Relaxed point defects in Ra4CaHf5O15 (R-3m)

Each is one defect in a periodic cell, named by the atoms that it adds and removes. Nearby atoms may have rearranged, and its site needn't be the most stable one. Unless it was free, the lattice is the bulk crystal's, which may come from another functional.

Ra in place of one O atom (Ca3Hf15O44Ra13, charge +4), loosely relaxed in r2SCAN:
75
Lattice="-8.9004 -5.1386 0 -8.9004 5.1386 0 -2.9668 -1.7129 -12.0791" pbc="T T T"
O -10.137 0.622 -12.076
O -13.179 1.212 -12.052
O -10.303 -4.35 -12.026
O -16.297 -3.896 -11.951
Ra -19.774 -2.033 -11.735
Ca -8.812 -1.473 -11.659
Hf -11.865 -0.055 -10.862
Hf -6.018 0.138 -10.781
Hf -8.766 -4.851 -10.694
O -4.36 -0.908 -9.933
O -8.731 -3.186 -9.796
Ra -11.881 -3.425 -9.676
O -16.312 -0.852 -9.663
O -10.342 -0.915 -9.732
O -13.323 -0.796 -9.673
O -7.477 -0.738 -9.677
O -11.679 1.713 -9.653
Ra -14.702 1.784 -9.679
O -14.766 -3.415 -9.587
O -19.116 -0.786 -9.592
Ra -8.793 1.707 -9.425
Hf -14.801 -1.655 -8.482
Hf -8.885 -1.651 -8.359
Hf -11.814 3.429 -8.418
O -11.866 -5.127 -7.3
O -10.348 -2.593 -7.277
O -7.395 -2.564 -7.26
O -13.301 -2.539 -7.257
O -4.423 -2.548 -7.289
O -16.278 -2.556 -7.204
Ra -17.759 -0.013 -7.166
O -14.808 0.009 -7.242
Ra -11.842 0.024 -7.246
O -8.889 0.022 -7.208
Ra -5.896 0.021 -7.193
O -10.36 2.607 -7.197
Hf -11.859 -3.432 -6.103
Hf -14.811 1.699 -6.052
Hf -8.851 1.725 -5.964
O -5.933 -1.756 -4.855
Ra -14.811 -1.721 -4.906
O -4.425 0.818 -4.859
O -10.322 -4.287 -4.816
O -11.855 -1.724 -4.84
Ra -8.883 -1.739 -4.808
O -16.289 0.843 -4.775
O -7.384 0.835 -4.789
O -13.311 0.862 -4.807
O -10.35 0.851 -4.792
Ra -11.828 3.421 -4.833
O -8.85 3.408 -4.748
Hf -11.817 -0.008 -3.654
Hf -5.91 -0.139 -3.637
Hf -17.777 -0.031 -3.607
Ra -11.921 -3.401 -2.704
O -4.434 -1.058 -2.492
Ra -14.812 1.666 -2.462
O -10.373 -0.923 -2.387
O -7.414 -0.923 -2.412
O -1.54 -0.838 -2.409
O -5.756 1.534 -2.399
Ra -8.894 1.678 -2.378
O -16.189 -0.93 -2.294
O -13.275 -0.851 -2.297
O -11.76 1.581 -2.284
O -8.919 -3.575 -2.202
Hf -14.7 -2.016 -1.378
Hf -8.821 -1.709 -1.182
Hf -11.97 3.266 -1.213
Ca -1.385 0.491 -0.626
Ca -11.689 -0.338 -0.382
O -10.514 -2.492 -0.054
O -9.043 -0.004 -0.01
O -3.421 0.072 -0.038
O -13.298 2.263 -0.038

Ra in place of one O atom (Ca3Hf15O44Ra13, charge +3, atomic moments summing to 0.4 μB), loosely relaxed in r2SCAN:
75
Lattice="-8.9004 -5.1386 0 -8.9004 5.1386 0 -2.9668 -1.7129 -12.0791" pbc="T T T"
O -10.16 0.646 -12.055
O -13.199 1.131 -12.062
O -10.328 -4.33 -12.033
O -16.241 -4.09 -12.017
Ra -19.89 -2.004 -11.736
Ca -8.762 -1.47 -11.668
Hf -11.861 -0.059 -10.866
Hf -5.983 0.105 -10.76
Hf -8.753 -4.932 -10.739
O -4.364 -0.902 -9.856
O -8.759 -3.24 -9.791
Ra -11.85 -3.426 -9.679
O -10.323 -0.92 -9.739
O -7.46 -0.764 -9.675
Ra -14.715 1.758 -9.675
O -14.783 -3.402 -9.617
O -19.137 -0.806 -9.579
O -16.288 -0.807 -9.608
O -13.304 -0.81 -9.648
O -11.707 1.694 -9.629
Ra -8.79 1.723 -9.498
Hf -14.788 -1.66 -8.471
Hf -8.879 -1.675 -8.384
Hf -11.813 3.423 -8.411
O -11.86 -5.134 -7.279
O -13.302 -2.555 -7.258
O -10.346 -2.593 -7.28
O -7.388 -2.573 -7.257
O -13.319 2.583 -7.268
O -16.273 -2.566 -7.214
Ra -17.751 -0.011 -7.187
O -14.79 0.003 -7.22
Ra -11.831 0.016 -7.242
O -8.884 0.012 -7.222
Ra -5.898 0.012 -7.188
O -10.352 2.593 -7.199
Hf -11.847 -3.433 -6.102
Hf -14.803 1.705 -6.036
Hf -8.848 1.717 -5.986
Ra -14.812 -1.719 -4.888
O -5.932 -1.736 -4.85
O -4.428 0.829 -4.855
O -10.332 -4.281 -4.826
O -11.851 -1.717 -4.845
Ra -8.879 -1.735 -4.81
O -7.384 0.838 -4.797
O -16.287 0.854 -4.779
O -13.313 0.868 -4.794
O -10.342 0.853 -4.793
Ra -11.831 3.42 -4.825
O -8.852 3.414 -4.774
Hf -11.813 0.004 -3.65
Hf -5.915 -0.114 -3.611
Hf -17.763 -0.03 -3.618
Ra -11.977 -3.37 -2.712
O -4.436 -1.021 -2.477
O -10.387 -0.909 -2.375
O -7.421 -0.905 -2.416
O -1.532 -0.843 -2.431
O -5.809 1.598 -2.404
Ra -14.811 1.66 -2.412
Ra -8.879 1.693 -2.379
O -8.932 -3.537 -2.254
O -16.229 -0.913 -2.329
O -13.26 -0.869 -2.317
O -11.783 1.589 -2.291
Hf -14.706 -1.938 -1.315
Hf -8.816 -1.696 -1.175
Hf -11.951 3.277 -1.202
Ca -1.412 0.559 -0.74
Ca -11.735 -0.368 -0.37
O -10.479 -2.487 -0.03
O -9.039 -0.002 -0.01
O -3.361 0.031 -0.012
O -13.275 2.368 -0.007
